Relaxed structures from a DFT study of an O vacancy in a stack of amorphous HfO2 between TaN(001) electrodes with 4.8 more O per nm²

They can include metastable forms and reference structures, such as a clean host or a free molecule. Learned potentials proposed many of the starting structures, and made any amorphous part.

A periodic cell (Hf57N65O126Ta65), relaxed in HSE06:
313
Lattice="11.2093 0 0 0 11.2093 0 -0.2153 0.2225 28.7962" pbc="T T T"
Ta 10.774 0.127 0.019
Ta 3.63 1.115 0.051
N 5.845 1.306 0.087
Ta 7.881 1.896 0.091
Ta 1.086 2.733 0.116
Ta 5.543 3.566 0.086
Ta 7.155 6.267 0.076
Ta 1.997 9.745 0.084
N 4.167 10.154 0.132
N 8.377 10.787 0.129
N 3.296 3.207 0.176
Ta 9.722 4.256 0.158
N 0.595 4.849 0.235
N 5.076 5.709 0.165
N 9.305 6.545 0.237
N 6.851 8.341 0.222
N 11.086 9.216 0.187
N 2.361 7.62 0.268
N 2.892 5.4 1.539
Ta 1.662 0.524 2.026
N 0.242 7.026 2.048
N 8.998 8.728 2.044
N 3.748 1.236 2.142
Ta 10.28 2.371 2.116
Ta 7.612 3.881 2.069
N 4.594 7.957 2.118
N 6.245 10.371 2.083
N 10.619 0.11 2.303
Ta 5.931 1.324 2.341
N 8.144 1.716 2.255
N 1.197 2.743 2.332
Ta 3.217 3.442 2.298
N 5.431 3.547 2.31
Ta 0.888 4.983 2.328
N 7.074 6.059 2.27
N 2.062 9.516 2.278
Ta 4.095 10.221 2.29
Ta 8.36 10.732 2.266
N 9.812 4.49 2.414
Ta 4.874 5.725 2.379
Ta 9.243 6.633 2.378
Ta 2.453 7.306 2.359
Ta 6.844 8.302 2.363
Ta 11.156 9.162 2.394
N 1.66 0.647 4.225
Ta 3.783 0.872 4.249
N 10.088 2.179 4.318
N 7.517 3.953 4.318
Ta 0.257 7.093 4.311
Ta 4.577 7.763 4.329
Ta 7.892 1.758 4.401
Ta 7.295 6.201 4.424
Ta 8.816 8.691 4.364
Ta 6.351 10.59 4.394
N 8.592 10.884 4.413
Ta 10.768 0.117 4.541
Ta 1.043 2.672 4.528
N 3.203 3.074 4.492
Ta 5.297 3.71 4.511
N 0.653 4.903 4.509
Ta 2.869 5.328 4.495
N 2.394 7.575 4.531
Ta 1.85 9.727 4.463
N 4.142 9.965 4.532
N 5.754 1.554 4.578
Ta 9.718 4.389 4.638
N 9.427 6.568 4.639
N 6.663 8.382 4.637
N 5.109 5.779 4.678
N 10.929 9.163 4.657
Ta 1.457 0.634 6.509
N 3.562 0.959 6.458
N 7.951 1.799 6.594
Ta 10.124 2.474 6.558
Ta 7.759 4.021 6.556
N 0.329 7.007 6.647
N 4.54 7.989 6.574
N 8.851 8.737 6.631
N 2.051 9.647 6.649
N 6.319 10.595 6.556
Ta 8.444 10.752 6.591
N 10.508 0.201 6.747
Ta 3.411 3.085 6.686
N 5.579 3.704 6.692
Ta 0.616 4.784 6.699
N 2.768 5.271 6.662
N 7.157 6.192 6.67
Ta 2.512 7.464 6.678
Ta 5.663 1.496 6.762
N 1.152 2.747 6.763
Ta 4.219 10.151 6.815
Ta 4.921 5.803 6.935
Ta 9.336 6.754 6.859
Ta 6.618 8.354 6.867
Ta 11.064 9.165 6.918
N 9.765 4.61 6.959
N 1.593 0.601 8.683
Ta 8.115 2.094 8.74
N 10.22 2.368 8.688
N 7.602 4.096 8.746
N 0.716 4.945 8.736
N 8.471 10.908 8.706
Ta 3.786 0.917 8.763
N 3.091 3.083 8.81
N 2.417 7.457 8.796
Ta 6.398 10.367 8.768
N 5.964 1.474 8.915
Ta 5.224 3.696 8.882
Ta 2.928 5.239 8.901
Ta 7.329 6.18 8.877
Ta 0.237 7.18 8.917
Ta 4.53 7.817 8.866
Ta 1.816 9.65 8.892
Ta 10.632 11.265 8.868
N 7.038 8.347 9.034
N 4.085 9.951 8.966
N 9.38 6.619 9.071
N 5.083 5.777 9.191
N 10.812 9.212 9.187
Ta 1.01 2.61 9.425
Ta 9.796 4.381 9.383
Ta 8.877 8.859 9.883
O 11.098 0.996 10.558
O 7.972 2.072 10.701
O 6.173 10.554 10.726
O 0.032 3.763 10.784
O 7.035 5.93 10.848
O 4.021 0.751 10.865
O 5.143 3.415 10.857
O 2.885 5.146 10.927
O 2.151 9.611 10.885
O 0.656 7.103 10.98
O 4.584 7.878 10.969
O 1.939 2.28 11.094
Hf 6.034 1.349 11.227
O 9.076 4.518 11.198
O 9.023 10.257 11.15
Hf 5.12 5.945 11.511
O 8.734 7.87 11.541
Hf 4.205 9.911 11.489
Hf 0.875 5.287 11.969
Hf 3.461 3.07 12.281
Hf 0.744 0.994 12.372
Hf 8.725 2.755 12.518
Hf 8.377 6.047 12.46
Hf 1.304 8.553 12.488
O 0.208 10.305 12.631
O 7.421 1.236 12.859
O 5.079 2.121 13
O 6.387 6.741 13.012
Hf 9.353 9.537 12.952
O 5.287 10.612 13.024
O 7.472 4.26 13.101
O 4.382 4.846 13.079
O 1.911 4.095 13.245
O 3.129 9.176 13.228
O 10.467 1.946 13.262
O 10.451 5.503 13.253
O 10.608 8.054 13.277
O 2.473 1.394 13.375
O 1.686 6.623 13.374
Hf 5.928 0.757 14.176
O 7.72 8.983 14.17
O 9.393 10.871 14.468
Hf 3.054 5.246 14.612
O 8.605 2.761 14.711
O 8.345 6.253 14.747
O 4.259 7.008 14.673
Hf -0.089 6.793 14.819
Hf 6.314 7.575 14.805
O 1.245 8.6 14.918
Hf 7.372 4.318 15.117
O 0.644 0.471 15.2
O 3.351 3.228 15.199
Hf 3.303 8.629 15.326
Hf 2.517 1.254 15.39
Hf 9.966 1.452 15.403
O 4.439 0.7 15.588
O 5.212 9.269 15.699
O 7.043 0.201 15.779
O 1.621 6.143 15.852
O 10.032 8.374 15.863
Hf 8.329 9.827 15.982
O 6.141 3.102 16.092
O 6.282 5.942 16.118
O -0.087 2.882 16.242
Hf 0.393 9.856 16.21
O 2.53 10.348 16.512
O 10.5 5.759 16.644
O 7.387 8.124 16.671
O 3.76 5.176 16.786
O 8.398 4.402 16.938
Hf 8.62 6.529 16.897
O 9.887 10.873 16.857
Hf 4.295 3.248 17.04
Hf 5.48 10.817 17.097
O 3.5 7.694 17.235
O 2.641 2.011 17.276
O 8.955 1.867 17.471
Hf 10.392 3.932 17.649
Hf 2.124 6.242 17.848
O 5.386 1.602 17.896
Hf 5.251 6.446 17.887
O 0.852 8.902 17.931
O 7.227 10.23 17.933
Hf 7.22 2.793 18.102
O 0.777 0.488 18.212
O 1.237 4.361 18.403
O 9.451 7.619 18.391
O 5.709 4.315 18.48
Hf 10.021 0.497 18.748
O 7.348 6.345 18.665
Hf 2.299 10.306 18.764
O 4.455 10.626 18.851
Hf 1.673 2.316 19.012
O 10.844 2.48 19.15
O 5.627 8.116 19.127
Hf 7.666 8.553 19.102
O 3.731 5.954 19.183
O 3.627 3.106 19.258
O 8.484 3.723 19.406
O 0.986 6.795 19.515
O 9.372 9.884 19.469
Hf 10.883 8.421 19.612
O 6.788 1.62 19.806
Hf 4.697 1.341 19.88
O 2.671 0.825 19.999
O 2.939 9.009 20.188
O 0.748 10.083 20.162
Hf 4.547 4.53 20.396
O 10.309 5.035 20.352
Hf 8.211 5.456 20.423
O 9.173 1.202 20.455
O 8.497 7.433 20.766
Hf 4.847 9.095 20.817
Hf 10.016 2.975 21.007
O 7.053 9.501 20.971
Hf 1.101 5.418 21.058
Hf 7.488 0.389 21.308
O 0.998 3.216 21.263
O 6.352 4.963 21.273
O 5.315 11.305 21.404
O 4.899 2.773 21.502
O 3.091 5.037 21.669
O 4.809 7.425 21.843
O 10.891 8.433 21.755
Hf 1.709 9.523 21.905
O 8.588 4.188 22.147
O 1.909 7.236 22.134
Hf 8.652 8.623 22.411
O 3.614 9.921 22.436
O 8.936 10.636 22.437
O 7.221 1.708 22.739
O 10.405 1.945 22.687
O 0.882 11.252 22.653
O 0.144 5.373 22.784
Hf 6.325 3.53 22.863
Hf 3.732 6.432 23.153
O 9.374 6.897 23.206
Hf 1.081 2.355 23.311
Hf 4.452 0.282 23.369
Hf 0.32 7.374 23.526
Hf 10.386 11.138 23.733
O 2.834 1.373 23.94
O 4.824 4.733 23.887
Hf 9.464 4.912 23.865
O 7.44 8.422 24.046
O 1.5 9.014 24.052
O 6.249 10.848 24.055
O 10.062 9.075 24.22
O 5.294 2.144 24.353
O 2.137 3.789 24.363
O 7.565 3.485 24.581
O 2.166 6.604 24.622
O 4.57 7.945 24.551
O 10.784 3.566 24.661
O 9.066 1.032 24.823
O 0.5 1.137 25
O 8.119 5.829 25.025
Hf 7.127 1.345 25.063
O 10.712 6.269 25.11
O 3.775 10.426 25.052
Hf 6.09 9.275 25.338
Hf 3.937 3.424 25.392
Hf 8.969 7.659 25.352
Hf 2.871 8.417 25.52
Hf 1.003 4.901 25.707
Hf 2.26 0.387 25.792
Hf 10.087 2.264 26.307
Hf 7.408 4.501 26.433
O 2.887 4.737 26.6
O 7.869 8.955 26.556
O 6.371 11.168 26.553
O 3.41 1.709 26.68
O 7.853 2.25 26.807
O 5.422 3.801 26.785
O 1.938 9.837 26.81
O 0.676 3.194 26.907
O 9.439 4.319 26.851
O 10.317 0.343 26.965
O 6.869 6.407 27.009
O 1.056 6.514 27.117
O 3.556 7.25 27.088
O 10.063 8.018 27.069
O 5.127 9.107 27.12
Ta 2.666 5.864 28.275
Ta 8.757 8.905 28.405
Ta 6.038 10.56 28.373
N 1.377 0.887 28.522
Ta -0.035 7.288 28.615
N 9.864 2.38 28.683
N 7.386 4.31 28.655
Ta 4.394 8.102 28.722
